Relaxed structures from a DFT study of gaseous P(NMe2)3; name: tris(dimethylamino)phosphine

They can include metastable forms and fragments. An ion may have rearranged or come apart. Learned potentials proposed many of the starting structures.

The neutral form of P(NMe2)3 (6 C, 18 H, 3 N and 1 P atoms, singlet), relaxed in ωB97X-D3(BJ):
28
pbc="F F F"
P 0.686 -0.453 0.323
C -1.373 -1.472 1.697
N -0.697 -0.229 1.344
C -0.423 0.563 2.538
H -1.605 -2.054 0.796
H -2.318 -1.239 2.215
H -0.765 -2.11 2.371
H 0.237 0.033 3.257
H -1.372 0.787 3.052
H 0.06 1.51 2.268
C -1.327 -0.674 -1.59
N -0.107 -1.175 -0.988
C 0.683 -2.022 -1.859
H -1.126 -0.024 -2.464
H -1.9 -0.101 -0.85
H -1.955 -1.515 -1.935
H 0.105 -2.913 -2.164
H 1.001 -1.497 -2.782
H 1.585 -2.36 -1.329
C 2.345 1.537 -0.392
N 0.992 1.178 -0.015
C -0.014 2.135 -0.43
H 2.464 1.636 -1.489
H 2.634 2.5 0.065
H 3.045 0.764 -0.04
H -0.999 1.829 -0.052
H -0.072 2.231 -1.531
H 0.217 3.134 -0.018

The cation of P(NMe2)3 (6 C, 18 H, 3 N and 1 P atoms, charge +1, doublet), relaxed in ωB97X-D3(BJ):
28
pbc="F F F"
P 0.609 -0.166 0.161
C -1.573 -1.178 1.491
N -0.364 -0.358 1.463
C 0.129 0.106 2.762
H -1.909 -1.393 0.469
H -2.368 -0.627 2.017
H -1.395 -2.127 2.022
H 0.326 -0.746 3.432
H -0.62 0.764 3.231
H 1.062 0.673 2.633
C -0.44 -0.65 -2.332
N 0.102 -1.128 -1.062
C 0.419 -2.556 -0.993
H 0.293 -0.774 -3.146
H -0.715 0.409 -2.253
H -1.341 -1.232 -2.581
H -0.501 -3.149 -1.119
H 1.135 -2.835 -1.782
H 0.863 -2.8 -0.017
C 1.681 1.871 -1.173
N 0.593 1.4 -0.312
C -0.295 2.429 0.224
H 1.265 2.351 -2.072
H 2.313 2.598 -0.638
H 2.311 1.025 -1.485
H -1.121 1.966 0.776
H -0.71 3.016 -0.61
H 0.252 3.112 0.894
